Relaxed surfaces of CsLa5Ni12Ge12 (P2/c)

Miller indices refer to the conventional cell with roughly a = 32.0 Å, b = 4.2 Å, c = 8.4 Å, beta = 99.3°. A slab's termination, or an adsorbate's site, needn't be the most stable one. Unless it was free, the lattice is the bulk crystal's, which may come from another functional.

A (102) slab (6 Cs, 72 Ge, 30 La and 72 Ni atoms), relaxed in r2SCAN with the first 86 atoms held:
180
Lattice="4.2058 0 0 0 65.9719 0 0 0 30.6763" pbc="T T F"
Ge 1.712 4.816 12.569
Ni 4.078 21.227 12.578
Ge 2.493 37.802 12.569
Ni 0.128 54.213 12.578
Ni 3.799 5.792 12.719
La 4.2 13.505 12.666
Ni 0.407 38.778 12.719
La 0.006 46.491 12.666
Ge 4.095 27.681 13.114
Ge 0.111 60.667 13.114
Ni 1.962 26.583 13.242
Ni 2.244 59.568 13.242
La 2.096 18.862 13.335
La 2.109 51.847 13.335
Ni 1.962 11.141 13.429
Ni 2.244 44.126 13.429
Ge 4.095 10.042 13.557
Ge 0.111 43.028 13.557
La 4.2 24.218 14.005
Ni 3.799 31.931 13.952
La 0.006 57.204 14.005
Ni 0.407 64.917 13.952
Ni 4.078 16.496 14.093
Ge 1.712 32.907 14.101
Ni 0.128 49.482 14.093
Ge 2.493 65.893 14.101
Ge 2.01 15.387 14.247
Ge 2.196 48.373 14.247
Ni 1.739 6.289 14.377
Ni 2.467 39.275 14.377
Ge 3.902 7.323 14.476
Ge 0.303 40.309 14.476
La 2.125 29.518 14.716
La 2.081 62.504 14.716
Ni 2.218 21.856 14.763
Ni 1.988 54.841 14.763
Ge 0.08 20.749 14.915
Ge 4.126 53.735 14.915
Ge 2.012 12.819 15.088
Ge 2.194 45.805 15.088
Ni 4.083 11.687 15.23
Ni 0.123 44.673 15.23
Cs 4.194 2.961 15.338
Cs 0.012 35.947 15.338
Ni 0.123 27.22 15.447
Ni 4.083 60.206 15.447
Ge 2.194 26.088 15.588
Ge 2.012 59.074 15.588
Ge 4.126 18.158 15.761
Ge 0.08 51.144 15.761
Ni 1.988 17.052 15.913
Ni 2.218 50.038 15.913
La 2.081 9.389 15.96
La 2.125 42.375 15.96
Ge 0.303 31.585 16.201
Ge 3.902 64.57 16.201
Ni 2.467 32.619 16.299
Ni 1.739 65.604 16.299
Ge 2.196 23.52 16.429
Ge 2.01 56.506 16.429
Ge 2.493 6 16.575
Ni 0.128 22.411 16.583
Ge 1.712 38.986 16.575
Ni 4.078 55.397 16.583
Ni 0.407 6.976 16.725
La 0.006 14.689 16.672
Ni 3.799 39.962 16.725
La 4.2 47.675 16.672
Ge 0.111 28.866 17.119
Ge 4.095 61.851 17.119
Ni 2.244 27.767 17.247
Ni 1.962 60.753 17.247
La 2.109 20.046 17.341
La 2.096 53.032 17.341
Ni 2.244 12.325 17.435
Ni 1.962 45.311 17.435
Ge 0.111 11.226 17.562
Ge 4.095 44.212 17.562
Ni 3.799 0.129 17.957
La 0.006 25.403 18.01
Ni 0.407 33.115 17.957
La 4.2 58.389 18.01
Ge 1.712 1.106 18.107
Ni 0.128 17.68 18.098
Ge 2.493 34.092 18.107
Ni 4.078 50.666 18.098
Ge 0.243 29.063 8.21
Ge 3.947 62.01 8.205
Ge 2.119 20.926 8.318
Ni 2.372 29.96 8.534
Ni 1.819 62.906 8.534
Ni 0.018 20.198 8.894
Ge 0.123 26.401 8.965
Ge 4.066 59.291 8.968
La 2.107 17.627 9.381
Ni 1.958 58.47 9.547
Ni 2.227 25.597 9.563
La 0.004 23.034 9.801
Ni 0.346 30.671 9.937
Ni 3.849 63.617 9.939
La 0.018 55.997 10.031
Ge 2.447 31.64 10.094
Ge 1.749 64.584 10.097
Ge 2.149 14.297 10.172
Ni 0.052 15.306 10.294
La 2.15 28.256 10.632
La 2.043 61.19 10.615
Ni 2.107 20.614 10.66
Ge 0.052 52.652 10.827
Ni 2.163 53.664 10.943
Ge 2.151 11.549 10.98
Ge 0.001 19.499 11.034
Ge 2.047 44.407 11.014
Cs 4.024 1.739 11.117
Cs 0.187 34.746 11.118
Ni 0.033 25.953 11.344
Ni 0.053 10.726 11.44
Ni 4.148 43.647 11.434
Ni 4.194 58.935 11.371
Ge 0.015 49.95 11.647
Ge 2.122 24.826 11.698
Ge 2.102 57.816 11.706
Ge 0.055 17.026 11.805
Ni 2.179 15.905 11.899
La 2.024 8.136 11.992
La 2.203 41.098 11.982
Ge 3.88 30.407 12.194
Ni 2.119 49.184 12.157
Ge 0.317 63.37 12.198
Ni 1.72 31.422 12.322
Ni 2.478 64.396 12.323
Ge 2.01 22.298 12.358
Ge 2.198 55.352 12.478
Ge 2.008 49.527 18.198
Ge 2.195 16.61 18.319
Ni 2.485 7.485 18.354
Ni 1.728 40.483 18.353
Ge 0.325 8.501 18.483
Ge 3.889 41.509 18.479
Ni 2.087 55.695 18.519
La 2.182 30.771 18.684
La 2.003 63.781 18.694
Ni 2.027 23.002 18.777
Ge 4.151 21.881 18.871
Ge 2.084 14.082 18.978
Ge 2.104 47.063 18.97
Ge 4.191 54.929 19.029
Ni 4.153 28.181 19.236
Ni 0.058 61.232 19.242
Ni 4.172 12.954 19.333
Ni 0.012 45.945 19.305
Cs 4.019 4.161 19.558
Ge 4.205 19.409 19.642
Cs 0.182 37.169 19.559
Ge 2.055 27.358 19.696
Ni 2.043 51.215 19.733
Ge 2.159 60.473 19.663
Ge 4.154 52.228 19.85
La 2.056 10.651 20.045
Ni 2.099 18.293 20.017
La 2.162 43.69 20.062
Ni 4.154 23.601 20.382
Ge 2.057 24.611 20.504
Ge 1.758 7.268 20.582
Ge 2.457 40.296 20.579
La 4.188 48.882 20.646
Ni 3.86 8.236 20.739
Ni 0.357 41.262 20.738
La 4.202 15.873 20.875
Ni 1.979 13.311 21.113
Ni 2.248 46.409 21.129
La 2.098 21.281 21.295
Ge 4.083 12.507 21.711
Ge 0.14 45.588 21.708
Ni 4.188 18.71 21.782
Ni 1.834 8.948 22.142
Ni 2.387 41.974 22.143
Ge 2.087 17.981 22.358
Ge 3.963 9.845 22.466
Ge 0.259 42.869 22.471

A (11-1) slab (6 Cs, 72 Ge, 30 La and 72 Ni atoms), relaxed in r2SCAN:
180
Lattice="9.3526 0 0 2.8381 31.6645 0 0 0 27.7725" pbc="T T F"
Ge 10.413 13.869 8.473
Ge 7.132 28.428 8.505
Ni 8.967 3.986 8.586
Ge 1.676 5.012 8.589
Ge 1.834 7.481 8.637
La 1.609 10.72 8.628
Ni 5.954 18.577 8.612
La 7.927 25.321 8.617
Ge 8.113 22.075 8.748
Cs 1.527 -0.002 8.811
Ge 8.017 19.556 8.896
Ni 5.965 8.887 9.216
La 7.975 15.834 9.175
Ni 2.887 23.569 9.213
Ni 3.583 18.495 9.325
Ge 5.171 26.989 9.281
Ni 6.696 3.83 9.385
Ge 8.133 9.762 9.373
Ge 8.326 12.369 9.362
Ge 5.05 24.418 9.414
La 8.044 6.28 9.512
Ni 3.509 4.005 9.598
La 5.048 20.938 9.619
Ni 9.112 27.988 9.639
Ge 11.229 28.856 9.618
Ni 3.037 13.444 9.69
Ni 3.436 8.597 9.923
Ge 5.099 14.553 10.004
Ni 9.637 23.297 10.021
Ni 9.676 18.447 10.094
La 5.278 11.143 10.312
Ge 5.19 17.217 10.278
Ni 9.962 8.584 10.359
Ni 6.89 23.269 10.42
La 11.51 25.729 10.399
Cs 5.706 0.072 10.469
Ge 8.399 2.788 10.452
Ni 1.19 3.798 10.591
Ni 9.963 13.438 10.735
Ni 3.833 28.187 10.729
Ni 7.197 18.369 10.826
Ni 6.634 28.225 10.778
Ge 5.306 7.56 10.923
Ni 7.012 13.529 10.908
La 2.324 16.023 10.917
Ge 2.23 19.501 10.856
Ge 2.194 22.271 10.925
Ge 5.244 4.57 10.964
Ni 7.404 8.636 11.372
Ni 4.302 23.348 11.437
Ge 3.087 2.784 11.511
La 2.555 6.181 11.642
Ge 2.331 9.738 11.602
Ge 2.452 12.378 11.612
Ge 8.559 24.489 11.681
Ge 8.579 27.387 11.729
La 8.795 20.89 11.765
Ni 10.755 28.298 11.835
Ge 8.924 17.221 11.907
Ni 4.452 13.551 12.04
Ni 3.992 18.462 12.041
Ni 7.014 3.688 12.175
Ge 8.732 14.632 12.225
Ge 9.161 4.653 12.323
La 8.948 11.104 12.34
Ge 9.184 7.508 12.371
La 5.867 25.834 12.358
Ge 5.252 29.203 12.359
Ge 5.993 19.599 12.499
Ge 6.084 22.28 12.478
Ni 4.12 8.666 12.661
Ni 10.401 23.445 12.688
La 6.048 16.013 12.927
Ni 10.712 18.472 12.889
Ge 3.232 27.458 12.982
Cs 9.266 0.249 13.072
Ni 4.548 3.709 13.14
Ge 6.176 9.775 13.108
Ge 6.265 12.544 13.083
Ni 1.792 3.734 13.238
Ge 3.107 24.533 13.158
Ni 1.233 13.592 13.274
Ni 7.211 28.411 13.384
La 6.281 6.247 13.467
Ni 7.851 18.53 13.501
La 3.143 20.989 13.502
Ge 9.419 29.298 13.512
Ni 1.538 8.666 13.612
Ni 7.791 23.467 13.711
Ge 3.276 14.735 13.797
Ge 3.24 17.438 13.976
Ni 8.078 8.706 14.062
Ni 4.979 23.507 14.16
Ge 6.45 2.876 14.261
La 3.374 11.184 14.27
Ni 8.018 13.643 14.271
La 9.588 25.926 14.306
Ni 8.658 3.762 14.388
Ni 5.283 18.581 14.499
Ni 4.725 28.439 14.535
Ge 3.41 7.64 14.615
Ni 11.321 28.464 14.632
Cs 3.765 0.259 14.701
Ge 9.604 19.629 14.69
Ge 9.693 22.398 14.664
Ge 3.285 4.715 14.79
La 9.821 16.16 14.845
Ni 5.157 13.701 14.883
Ni 5.468 8.728 15.084
Ni 2.396 23.507 15.111
Ge 9.785 9.893 15.294
Ge 9.877 12.574 15.274
Ge 1.265 2.97 15.414
La 0.65 6.339 15.414
La 6.921 21.069 15.432
Ge 6.686 24.665 15.402
Ge 6.709 27.52 15.45
Ge 7.137 17.541 15.547
Ni 8.855 28.485 15.598
Ni 2.524 13.711 15.731
Ni 2.064 18.622 15.733
Ni 5.114 3.875 15.937
Ge 6.946 14.952 15.866
Ge 7.29 4.786 16.044
La 7.074 11.283 16.007
Ge 7.31 7.684 16.092
La 3.962 25.992 16.131
Ge 4.064 19.795 16.16
Ge 4.185 22.435 16.17
Ni 2.215 8.825 16.336
Ge 3.43 29.389 16.261
Ni 8.466 23.537 16.401
Ge 4.322 9.902 16.848
Ge 10.563 24.613 16.85
Ge 10.625 27.603 16.809
Ge 4.286 12.672 16.916
Ni 8.672 13.804 16.947
La 4.192 16.15 16.856
Ni 8.857 18.644 16.865
Ni 9.235 3.948 16.994
Ni 2.683 3.986 17.044
Ni 5.906 18.735 17.038
Ni 5.327 28.375 17.182
Cs 7.325 0.436 17.303
Ge 7.47 29.385 17.321
La 4.359 6.445 17.374
Ni 8.979 8.904 17.353
Ni 5.907 23.589 17.413
Ge 10.679 14.956 17.494
La 10.591 21.03 17.46
Ni 6.193 13.726 17.678
Ni 6.232 8.876 17.751
Ge 10.77 17.62 17.768
Ni 3.081 23.576 17.849
Ni 6.757 4.185 18.133
Ni 3.48 18.729 18.082
Ge 4.64 3.317 18.154
La 1.469 11.235 18.153
Ni 3.008 28.168 18.175
La 7.826 25.893 18.26
Ge 1.466 7.755 18.359
Ni 2.934 13.678 18.448
Ge 7.543 19.804 18.41
Ge 7.736 22.411 18.4
Ni 9.174 28.343 18.388
Ge 1.346 5.184 18.491
Ni 3.63 8.604 18.559
La 7.895 16.339 18.598
Ni 9.904 23.286 18.557
Ge 7.852 12.617 18.876
Cs 2.152 0.511 18.961
Ge 7.757 10.098 19.024
La 4.907 21.453 19.145
Ge 4.683 24.692 19.136
La 7.942 6.852 19.155
Ni 9.915 13.596 19.16
Ge 4.841 27.161 19.183
Ni 6.903 28.187 19.187
Ge 8.738 3.745 19.267
Ge 5.456 18.304 19.3

A (101) slab (4 Cs, 48 Ge, 20 La and 48 Ni atoms), relaxed in r2SCAN with the first 60 atoms held:
120
Lattice="4.2058 0 0 0 34.4042 0 0 0 32.898" pbc="T T F"
Ge 2.194 15.511 13.133
Ni 2.467 8.943 13.187
Ge 0.303 9.981 13.164
Ge 0.08 20.892 13.18
Ge 2.01 26.296 13.219
Ge 4.095 31.685 13.282
Ni 0.123 14.403 13.405
Ni 2.218 19.811 13.46
Ni 4.078 25.212 13.501
Ni 1.962 30.609 13.537
Ni 3.799 1.599 13.619
Ge 1.712 2.586 13.654
La 2.125 12.206 14.398
Cs 0.012 5.749 14.529
La 4.2 17.553 14.488
La 2.096 22.951 14.529
La 4.2 28.349 14.57
La 2.125 33.696 14.659
Ge 1.712 8.911 15.403
Ni 3.799 9.899 15.439
Ni 1.962 15.293 15.521
Ni 4.078 20.69 15.556
Ni 2.218 26.091 15.598
Ni 0.123 31.499 15.653
Ge 4.095 14.217 15.776
Ge 2.01 19.606 15.839
Ge 0.303 1.517 15.893
Ni 2.467 2.555 15.871
Ge 0.08 25.01 15.878
Ge 2.194 30.391 15.925
Ni 1.739 10.585 17.027
Ge 3.902 11.623 17.005
Ge 2.012 17.154 16.973
Ge 4.126 22.535 17.02
Ge 2.196 27.938 17.059
Ge 0.111 33.327 17.122
Ni 4.083 16.046 17.245
Ni 1.988 21.454 17.3
Ni 0.128 26.855 17.341
Ni 2.244 32.251 17.377
Ni 0.407 3.242 17.459
Ge 2.493 4.229 17.495
La 2.081 13.848 18.239
La 0.006 19.195 18.328
Cs 4.194 7.391 18.369
La 2.109 24.594 18.369
La 0.006 29.992 18.41
La 2.081 0.934 18.5
Ge 2.493 10.554 19.244
Ni 0.407 11.541 19.279
Ni 2.244 16.936 19.361
Ni 0.128 22.332 19.397
Ni 1.988 27.733 19.438
Ni 4.083 33.141 19.493
Ge 0.111 15.86 19.616
Ge 3.902 3.159 19.734
Ni 1.739 4.198 19.711
Ge 2.196 21.249 19.679
Ge 4.126 26.652 19.718
Ge 2.012 32.033 19.765
Ge 0.245 32.53 8.246
Ni 2.375 33.457 8.461
Ge 2.147 13.678 9.234
Ge 0.015 19.194 9.303
Ge 2.114 24.646 9.35
Ge 0.126 29.989 9.301
Ge 2.455 0.895 9.824
Ni 0.354 34.321 9.786
Ni 0.048 12.977 9.888
Ni 2.119 18.51 9.953
Ni 0.012 23.941 10.004
Ni 2.229 29.253 9.995
Cs 0.174 4.09 10.478
La 0.047 15.901 10.512
La 2.109 21.339 10.52
La 0.012 26.772 10.522
La 2.157 10.585 10.569
La 2.154 31.997 10.742
Ge 2.452 7.447 11.363
Ni 0.342 8.309 11.629
Ni 2.141 13.619 11.61
Ni 0.015 19.019 11.665
Ni 2.102 24.423 11.707
Ni 0.047 29.786 11.713
Ni 1.723 0.914 12.054
Ge 0.041 12.502 12.09
Ge 2.118 17.911 12.128
Ge 3.884 34.29 12.052
Ge 4.204 23.321 12.175
Ge 2.134 28.71 12.206
Ge 2.072 18.835 20.692
Ge 0.001 24.224 20.723
Ge 4.165 0.638 20.808
Ni 2.482 12.227 20.844
Ge 0.322 13.254 20.846
Ge 2.088 29.634 20.77
Ni 4.159 17.759 21.185
Ni 2.104 23.121 21.191
Ni 4.191 28.525 21.233
Ni 3.864 4.831 21.269
Ni 2.065 33.926 21.288
Ge 1.754 5.693 21.535
La 2.052 15.548 22.156
La 2.048 2.556 22.329
Cs 4.032 9.05 22.42
La 4.194 20.773 22.376
La 2.096 26.205 22.378
La 4.159 31.644 22.386
Ni 1.976 18.291 22.903
Ni 4.194 23.603 22.894
Ni 2.087 29.034 22.945
Ni 4.157 0.163 23.01
Ge 1.751 12.245 23.074
Ni 3.852 13.224 23.112
Ge 2.092 22.898 23.548
Ge 4.08 17.555 23.597
Ge 4.191 28.35 23.595
Ge 2.059 33.867 23.663
Ni 1.831 14.088 24.437
Ge 3.96 15.015 24.652

A (20-1) slab (4 Cs, 48 Ge, 20 La and 48 Ni atoms), relaxed in r2SCAN:
120
Lattice="4.2058 0 0 0 33.6684 0 0 0 31.9551" pbc="T T F"
Ge 3.915 28.905 8.357
Ge 2.169 23.553 8.523
Ge 4.187 18.283 8.648
Ge 2.11 12.973 8.802
Ge 1.741 2.646 8.89
Ge 0.055 7.703 8.927
Ni 1.796 29.43 9.109
Ni 0.068 24.298 9.209
Ni 2.083 18.981 9.342
Ni 0.008 13.673 9.489
La 1.994 26.739 9.51
Ni 2.159 8.374 9.621
Cs 4.006 32.934 9.583
Ni 3.854 3.012 9.659
La 0.035 21.506 9.796
La 2.104 16.199 9.925
La 0.001 10.87 10.073
La 2.117 5.578 10.177
Ni 3.841 29.112 10.667
Ni 2.224 23.89 10.841
Ni 4.174 18.557 10.976
Ni 2.116 13.239 11.131
Ni 1.746 2.621 11.211
Ni 0.071 7.903 11.265
Ge 0.089 24.877 11.423
Ge 1.756 29.808 11.358
Ge 2.084 19.541 11.556
Ge 0.013 14.22 11.702
Ge 2.149 8.881 11.848
Ge 3.911 3.385 11.914
Ge 0.346 27.499 12.2
Ge 2.041 22.039 12.319
Ge 0.042 16.72 12.461
Ge 2.097 11.385 12.602
Ge 2.496 1.037 12.739
Ge 4.083 6.032 12.713
Ni 4.121 23.029 12.914
Ni 2.497 28.227 12.935
Ni 2.155 17.692 13.046
Ni 4.199 12.362 13.178
Ni 1.959 7.008 13.309
Ni 0.401 1.707 13.471
La 2.092 25.3 13.776
La 0.01 20.059 13.911
Cs 4.128 31.547 13.98
La 2.117 14.739 14.057
La 4.178 9.407 14.195
La 2.058 4.103 14.306
Ni 0.44 27.66 14.534
Ni 1.97 22.373 14.649
Ni 0.07 17.07 14.778
Ni 2.133 11.738 14.917
Ni 4.046 6.393 15.033
Ni 2.448 1.123 15.076
Ge 2.524 28.343 15.25
Ge 4.107 23.276 15.272
Ge 2.162 17.992 15.404
Ge 0.019 12.662 15.538
Ge 1.983 7.336 15.663
Ge 0.286 1.855 15.782
Ge 3.92 26.091 16.173
Ge 2.223 20.61 16.292
Ge 4.187 15.285 16.417
Ge 2.044 9.954 16.551
Ge 0.099 4.671 16.683
Ge 1.682 33.272 16.705
Ni 0.159 21.554 16.923
Ni 1.758 26.824 16.879
Ni 2.073 16.208 17.038
Ni 4.135 10.877 17.177
Ni 2.235 5.573 17.306
Ni 3.766 0.286 17.421
La 2.147 23.844 17.65
La 0.028 18.539 17.76
La 2.089 13.207 17.899
La 4.195 7.887 18.045
Cs 0.078 30.067 17.975
La 2.114 2.646 18.179
Ni 3.805 26.239 18.484
Ni 2.247 20.939 18.646
Ni 0.007 15.585 18.777
Ni 2.051 10.254 18.909
Ni 0.085 4.917 19.041
Ni 1.709 33.388 19.02
Ge 0.123 21.914 19.242
Ge 1.71 26.91 19.216
Ge 2.109 16.561 19.353
Ge 4.164 11.227 19.494
Ge 2.165 5.907 19.636
Ge 3.86 0.447 19.755
Ge 0.295 24.562 20.041
Ge 2.057 19.066 20.107
Ge 4.193 13.727 20.253
Ge 2.122 8.405 20.399
Ge 4.116 3.069 20.532
Ge 2.45 31.807 20.597
Ni 4.135 20.043 20.691
Ni 2.46 25.325 20.744
Ni 2.089 14.707 20.824
Ni 0.031 9.39 20.979
Ni 1.982 4.056 21.114
Ni 0.365 32.503 21.289
La 2.089 22.368 21.778
La 4.204 17.077 21.883
La 2.102 11.747 22.03
La 4.171 6.44 22.159
Ni 2.047 19.572 22.334
Ni 0.352 24.934 22.296
La 2.212 1.207 22.445
Cs 0.2 28.681 22.372
Ni 4.198 14.273 22.467
Ni 2.123 8.965 22.614
Ni 4.138 3.648 22.746
Ni 2.41 32.185 22.846
Ge 4.151 20.244 23.028
Ge 2.465 25.301 23.065
Ge 2.096 14.973 23.153
Ge 0.018 9.663 23.307
Ge 2.037 4.394 23.432
Ge 0.291 32.71 23.598

A (102) slab (6 Cs, 72 Ge, 30 La and 72 Ni atoms), relaxed in r2SCAN with the first 66 atoms held:
180
Lattice="4.2058 0 0 0 65.9719 0 0 0 28.3961" pbc="T T F"
Ni 4.083 11.687 12.087
Ni 0.123 44.673 12.087
Cs 4.194 2.961 12.195
Cs 0.012 35.947 12.195
Ni 0.123 27.22 12.304
Ni 4.083 60.206 12.304
Ge 2.194 26.088 12.446
Ge 2.012 59.074 12.446
Ge 4.126 18.158 12.618
Ge 0.08 51.144 12.618
La 2.081 9.389 12.818
Ni 1.988 17.052 12.771
La 2.125 42.375 12.818
Ni 2.218 50.038 12.771
Ge 0.303 31.585 13.058
Ge 3.902 64.57 13.058
Ni 2.467 32.619 13.156
Ni 1.739 65.604 13.156
Ge 2.196 23.52 13.287
Ge 2.01 56.506 13.287
Ge 2.493 6 13.432
Ni 0.128 22.411 13.441
Ge 1.712 38.986 13.432
Ni 4.078 55.397 13.441
La 0.006 14.689 13.529
La 4.2 47.675 13.529
Ni 0.407 6.976 13.582
Ni 3.799 39.962 13.582
Ge 0.111 28.866 13.977
Ge 4.095 61.851 13.977
Ni 2.244 27.767 14.104
Ni 1.962 60.753 14.104
La 2.109 20.046 14.198
La 2.096 53.032 14.198
Ni 2.244 12.325 14.292
Ni 1.962 45.311 14.292
Ge 0.111 11.226 14.42
Ge 4.095 44.212 14.42
Ni 3.799 0.129 14.814
Ni 0.407 33.115 14.814
La 0.006 25.403 14.867
La 4.2 58.389 14.867
Ge 1.712 1.106 14.964
Ni 0.128 17.68 14.955
Ge 2.493 34.092 14.964
Ni 4.078 50.666 14.955
Ge 2.196 16.572 15.11
Ge 2.01 49.557 15.11
Ni 2.467 7.473 15.24
Ni 1.739 40.459 15.24
Ge 0.303 8.507 15.338
Ge 3.902 41.493 15.338
Ni 1.988 23.04 15.626
La 2.081 30.703 15.579
Ni 2.218 56.026 15.626
La 2.125 63.689 15.579
Ge 4.126 21.934 15.778
Ge 0.08 54.92 15.778
Ge 2.194 14.004 15.951
Ge 2.012 46.99 15.951
Ni 0.123 12.872 16.092
Ni 4.083 45.857 16.092
Cs 0.012 4.145 16.201
Cs 4.194 37.131 16.201
Ni 4.083 28.404 16.309
Ni 0.123 61.39 16.309
Cs 4.199 1.679 8.194
Ge 2.024 24.892 8.439
Ge 4.183 16.793 8.542
Ge 0.022 49.792 8.543
Ge 2.166 57.909 8.465
Ni 4.116 25.838 8.635
Ni 0.072 58.856 8.654
Ge 3.948 30.296 9.046
La 2.247 41.164 9.04
La 1.936 8.078 9.088
Ni 2.08 16.066 9.115
Ni 2.126 49.062 9.114
Ge 0.214 63.403 9.053
Ge 2.05 22.247 9.185
Ge 2.431 38.049 9.237
Ge 2.147 55.239 9.185
Ge 1.791 4.886 9.261
Ni 1.822 31.162 9.398
Ni 2.338 64.288 9.378
La 4.155 13.502 9.602
La 0.05 46.493 9.597
Ni 3.896 5.74 9.654
Ni 0.319 38.826 9.657
Ni 4.152 21.448 9.779
Ni 0.046 54.44 9.778
La 2.084 18.866 10.031
Ge 4.104 27.707 9.957
La 2.12 51.86 10.027
Ge 0.076 60.735 9.964
Ni 1.982 26.576 10.11
Ni 2.197 59.605 10.121
Ge 4.05 10.144 10.158
Ge 0.147 43.143 10.175
Ni 1.949 11.106 10.47
Ni 2.25 44.118 10.467
La 4.181 24.171 10.79
Ni 3.86 31.881 10.795
La 0.015 57.16 10.791
Ni 0.299 64.977 10.802
Ni 4.193 16.463 10.892
Ge 1.76 32.844 10.943
Ni 0.011 49.453 10.891
Ge 2.389 65.959 10.942
Ni 1.748 6.254 11.197
Ge 2.091 15.325 11.242
Ni 2.45 39.328 11.203
Ge 2.114 48.316 11.24
Ge 3.9 7.269 11.37
Ge 0.291 40.34 11.366
Ni 2.081 21.785 11.539
La 2.099 29.489 11.54
Ni 2.122 54.774 11.539
La 2.095 62.523 11.514
Ge 4.188 20.666 11.907
Ge 0.015 53.654 11.905
Ge 2.011 12.839 11.975
Ge 2.194 45.836 11.977
Ge 2.012 27.242 16.419
Ge 2.195 60.239 16.421
Ge 4.191 19.424 16.491
Ge 0.018 52.411 16.489
La 2.111 10.554 16.882
Ni 2.084 18.304 16.857
La 2.107 43.588 16.856
Ni 2.125 51.293 16.857
Ge 3.914 32.738 17.03
Ge 0.306 65.809 17.026
Ni 2.458 0.852 17.199
Ge 2.092 24.761 17.157
Ni 1.756 33.75 17.193
Ge 2.115 57.753 17.154
Ge 1.817 7.118 17.454
Ni 4.194 23.625 17.505
Ge 2.445 40.234 17.453
Ni 0.012 56.614 17.504
Ni 3.906 8.1 17.595
La 4.191 15.917 17.605
Ni 0.346 41.196 17.601
La 0.025 48.906 17.606
Ni 1.956 28.959 17.929
Ni 2.257 61.972 17.926
Ge 4.059 29.934 18.221
Ge 0.156 62.934 18.238
Ni 2.008 13.473 18.275
Ni 2.224 46.502 18.286
Ge 4.129 12.342 18.432
La 2.086 21.217 18.369
Ge 0.102 45.371 18.439
La 2.122 54.211 18.366
Ni 4.16 18.637 18.618
Ni 0.054 51.629 18.617
Ni 0.31 1.365 18.742
Ni 3.887 34.252 18.739
La 4.156 26.584 18.799
La 0.051 59.576 18.794
Ni 1.868 8.79 19.018
Ni 2.384 41.916 18.999
Ge 2.415 2.22 19.135
Ge 2.059 17.839 19.211
Ge 1.775 35.029 19.159
Ge 2.156 50.831 19.212
Ge 3.992 9.675 19.343
Ni 2.08 24.015 19.282
Ge 0.258 42.782 19.35
Ni 2.126 57.012 19.281
La 2.27 64.999 19.308
La 1.958 31.914 19.356
Ni 4.134 14.222 19.742
Ni 0.09 47.24 19.761
Ge 2.04 15.169 19.931
Ge 4.184 23.286 19.854
Ge 0.023 56.284 19.854
Ge 2.182 48.186 19.957
Cs 0.007 5.427 20.202
